Relaxed structures: P63/mmc Mg(0001) on P4/nmm ZrSiSe(001)

15 cells of Mg(0001) on 10 of ZrSiSe(001), with [25-70] along [130]; the film is strained by +2.8% and −1.1% in the plane and −0.3% along its normal. The learned potential PET-MAD placed the film on the substrate, for up to three pairs of terminations. DFT then relaxed up to 6 Å on each side of the interface, with the rest of the substrate held and the rest of the film rigid, and the same atoms of each slab alone.

The interface (Mg75Se40Si40Zr40), relaxed in r2SCAN+rVV10:
195
Lattice="3.6095 10.8286 0 -10.8286 3.6095 0 0 0 40.96" pbc="T T F"
Se -9.026 3.612 6.623
Se -5.417 3.612 6.623
Se -1.807 3.612 6.623
Se -9.026 7.221 6.623
Se -5.417 7.221 6.623
Se -1.807 7.221 6.623
Se 1.802 7.221 6.623
Se -5.417 10.831 6.623
Se -1.807 10.831 6.623
Se 1.802 10.831 6.623
Zr -3.612 1.806 7.753
Zr -0.002 1.806 7.753
Zr -7.221 5.416 7.753
Zr -3.612 5.416 7.753
Zr -0.002 5.416 7.753
Zr -7.221 9.025 7.753
Zr -3.612 9.025 7.753
Zr -0.002 9.025 7.753
Zr -7.221 12.635 7.753
Zr -3.612 12.635 7.753
Si -0.002 0.001 9.897
Si -1.808 1.804 9.898
Si -7.221 3.61 9.897
Si -3.612 3.61 9.897
Si -0.002 3.61 9.897
Si -9.028 5.413 9.898
Si -5.418 5.413 9.898
Si -1.808 5.413 9.898
Si 1.801 5.413 9.898
Si -7.221 7.22 9.897
Si -3.612 7.22 9.897
Si -0.003 7.22 9.897
Si -5.418 9.023 9.898
Si -1.808 9.023 9.898
Si 1.801 9.023 9.898
Si -7.221 10.829 9.897
Si -3.612 10.829 9.897
Si -0.002 10.829 9.897
Si -5.418 12.632 9.898
Si -1.808 12.632 9.898
Zr -9.024 3.61 12.049
Zr -5.414 3.61 12.049
Zr -1.805 3.61 12.049
Zr -9.024 7.219 12.049
Zr -5.414 7.219 12.049
Zr -1.805 7.219 12.049
Zr 1.805 7.219 12.049
Zr -5.414 10.829 12.049
Zr -1.805 10.829 12.049
Zr 1.805 10.829 12.049
Se -3.609 1.805 13.083
Se 0 1.805 13.083
Se -7.219 5.414 13.083
Se -3.609 5.414 13.083
Se 0 5.414 13.083
Se -7.219 9.024 13.083
Se -3.609 9.024 13.083
Se 0 9.024 13.083
Se -7.219 12.633 13.083
Se -3.61 12.633 13.083
Se -9.024 3.61 15.247
Se -5.414 3.61 15.247
Se -1.805 3.61 15.247
Se -9.024 7.219 15.247
Se -5.414 7.219 15.247
Se -1.805 7.219 15.247
Se 1.805 7.219 15.247
Se -5.414 10.829 15.247
Se -1.805 10.829 15.247
Se 1.805 10.829 15.247
Zr -3.609 1.805 16.281
Zr 0 1.805 16.281
Zr -7.219 5.414 16.281
Zr -3.609 5.414 16.281
Zr 0 5.414 16.281
Zr -7.219 9.024 16.281
Zr -3.609 9.024 16.281
Zr 0 9.024 16.281
Zr -7.219 12.633 16.281
Zr -3.61 12.633 16.281
Si -5.414 1.805 18.44
Si -1.803 1.801 18.439
Si -10.824 3.608 18.45
Si -3.613 3.606 18.441
Si -0.002 3.605 18.431
Si -9.024 5.407 18.443
Si -5.418 5.408 18.441
Si -1.81 5.412 18.432
Si 1.801 5.415 18.423
Si -7.219 7.214 18.427
Si -3.61 7.216 18.427
Si -0.001 7.221 18.429
Si -5.413 9.024 18.421
Si -1.8 9.025 18.43
Si 1.808 9.027 18.44
Si -7.221 10.832 18.431
Si -3.608 10.832 18.433
Si 0.005 10.829 18.44
Si -5.413 12.636 18.444
Si -7.22 3.607 18.451
Zr -1.809 3.603 20.533
Zr -9.026 7.223 20.521
Zr -5.414 7.226 20.524
Zr -1.806 7.221 20.531
Zr 1.801 7.214 20.53
Zr -5.414 10.822 20.525
Zr -1.798 10.828 20.53
Zr 1.815 10.832 20.547
Zr -9.02 3.605 20.558
Zr -5.418 3.597 20.55
Se -7.222 9.018 21.62
Se -3.601 9.025 21.64
Se -3.598 1.796 21.732
Se -3.632 5.422 21.716
Se -0.016 5.407 21.651
Se 0.016 9.02 21.706
Se 0.008 1.836 21.755
Se -7.228 5.449 21.767
Se -7.208 12.6 21.765
Se -3.601 12.59 21.765
Mg -4.185 3.194 24.037
Mg -7.358 3.445 23.974
Mg -10.556 3.66 23.966
Mg -5.628 6.046 24.018
Mg 0.722 11.118 24.039
Mg -1.064 2.93 24.097
Mg -2.474 5.825 24.09
Mg -8.783 6.284 24.053
Mg 2.193 8.27 24.084
Mg -0.957 8.485 24.131
Mg -2.39 11.393 24.132
Mg -5.491 11.657 24.109
Mg 0.638 5.602 24.166
Mg -4.057 8.718 24.181
Mg -7.12 8.969 24.201
Mg -1.153 1.115 26.59
Mg 0.566 3.754 26.622
Mg -2.572 4.007 26.612
Mg -5.713 4.246 26.574
Mg -8.855 4.481 26.565
Mg -0.901 6.653 26.642
Mg -4.024 6.869 26.621
Mg -7.139 7.106 26.611
Mg 0.753 9.307 26.629
Mg -0.666 12.205 26.612
Mg -3.806 12.455 26.625
Mg -6.947 12.685 26.617
Mg -2.365 9.553 26.657
Mg -5.479 9.811 26.663
Mg -8.6 10.048 26.656
Mg -1.124 2.944 29.183
Mg -4.252 3.185 29.183
Mg -7.381 3.425 29.183
Mg -10.509 3.666 29.183
Mg 0.56 5.591 29.183
Mg -2.568 5.832 29.183
Mg -5.696 6.072 29.183
Mg -8.824 6.313 29.183
Mg 2.245 8.238 29.183
Mg -0.883 8.479 29.183
Mg -4.012 8.719 29.183
Mg -7.14 8.96 29.183
Mg 0.801 11.126 29.183
Mg -2.327 11.366 29.183
Mg -5.456 11.607 29.183
Mg -1.156 1.122 31.769
Mg 0.529 3.769 31.769
Mg -2.6 4.01 31.769
Mg -5.728 4.251 31.769
Mg -8.856 4.491 31.769
Mg -0.915 6.657 31.769
Mg -4.043 6.898 31.769
Mg -7.172 7.138 31.769
Mg 0.769 9.304 31.769
Mg -2.359 9.545 31.769
Mg -5.487 9.785 31.769
Mg -8.616 10.026 31.769
Mg -0.675 12.192 31.769
Mg -3.803 12.432 31.769
Mg -6.931 12.673 31.769
Mg -1.123 2.945 34.375
Mg -4.252 3.186 34.375
Mg -7.38 3.426 34.375
Mg -10.508 3.667 34.375
Mg 0.561 5.592 34.375
Mg -2.567 5.832 34.375
Mg -5.696 6.073 34.375
Mg -8.824 6.314 34.375
Mg 2.245 8.239 34.375
Mg -0.883 8.479 34.375
Mg -4.011 8.72 34.375
Mg -7.139 8.961 34.375
Mg 0.802 11.127 34.375
Mg -2.327 11.367 34.375
Mg -5.455 11.608 34.375

The strained slab of P63/mmc Mg(0001) alone (Mg75), relaxed in r2SCAN+rVV10:
75
Lattice="3.6095 10.8286 0 -10.8286 3.6095 0 0 0 24" pbc="T T F"
Mg -1.126 2.93 6.811
Mg -4.251 3.167 6.814
Mg -7.379 3.408 6.816
Mg -10.508 3.652 6.813
Mg 0.561 5.575 6.813
Mg -2.567 5.817 6.813
Mg -5.696 6.059 6.813
Mg -8.824 6.297 6.808
Mg 2.247 8.224 6.811
Mg -0.881 8.462 6.807
Mg -4.01 8.704 6.812
Mg -7.138 8.949 6.817
Mg 0.801 11.11 6.813
Mg -2.328 11.348 6.814
Mg -5.46 11.587 6.813
Mg -1.141 1.118 9.419
Mg 0.543 3.764 9.416
Mg -2.585 4.003 9.418
Mg -5.712 4.245 9.418
Mg -8.842 4.488 9.42
Mg -0.902 6.651 9.415
Mg -4.03 6.89 9.417
Mg -7.16 7.133 9.42
Mg 0.783 9.294 9.416
Mg -2.345 9.539 9.422
Mg -5.472 9.778 9.416
Mg -8.601 10.022 9.419
Mg -0.66 12.185 9.418
Mg -3.788 12.426 9.417
Mg -6.917 12.668 9.418
Mg -1.128 2.926 12.001
Mg -4.256 3.167 12.001
Mg -7.384 3.408 12.001
Mg -10.512 3.648 12.001
Mg 0.557 5.573 12.001
Mg -2.571 5.814 12.001
Mg -5.7 6.055 12.001
Mg -8.828 6.295 12.001
Mg 2.241 8.22 12.001
Mg -0.887 8.461 12.001
Mg -4.015 8.702 12.001
Mg -7.144 8.942 12.001
Mg 0.797 11.108 12.001
Mg -2.331 11.349 12.001
Mg -5.459 11.589 12.001
Mg -1.159 1.105 14.587
Mg 0.525 3.752 14.587
Mg -2.603 3.992 14.587
Mg -5.731 4.233 14.587
Mg -8.86 4.473 14.587
Mg -0.919 6.639 14.587
Mg -4.047 6.88 14.587
Mg -7.175 7.12 14.587
Mg 0.766 9.286 14.587
Mg -2.362 9.527 14.587
Mg -5.491 9.767 14.587
Mg -8.619 10.008 14.587
Mg -0.678 12.174 14.587
Mg -3.806 12.415 14.587
Mg -6.935 12.655 14.587
Mg -1.127 2.927 17.193
Mg -4.255 3.168 17.193
Mg -7.384 3.408 17.193
Mg -10.512 3.649 17.193
Mg 0.557 5.574 17.193
Mg -2.571 5.815 17.193
Mg -5.699 6.055 17.193
Mg -8.827 6.296 17.193
Mg 2.242 8.221 17.193
Mg -0.886 8.462 17.193
Mg -4.015 8.702 17.193
Mg -7.143 8.943 17.193
Mg 0.798 11.109 17.193
Mg -2.33 11.349 17.193
Mg -5.458 11.59 17.193
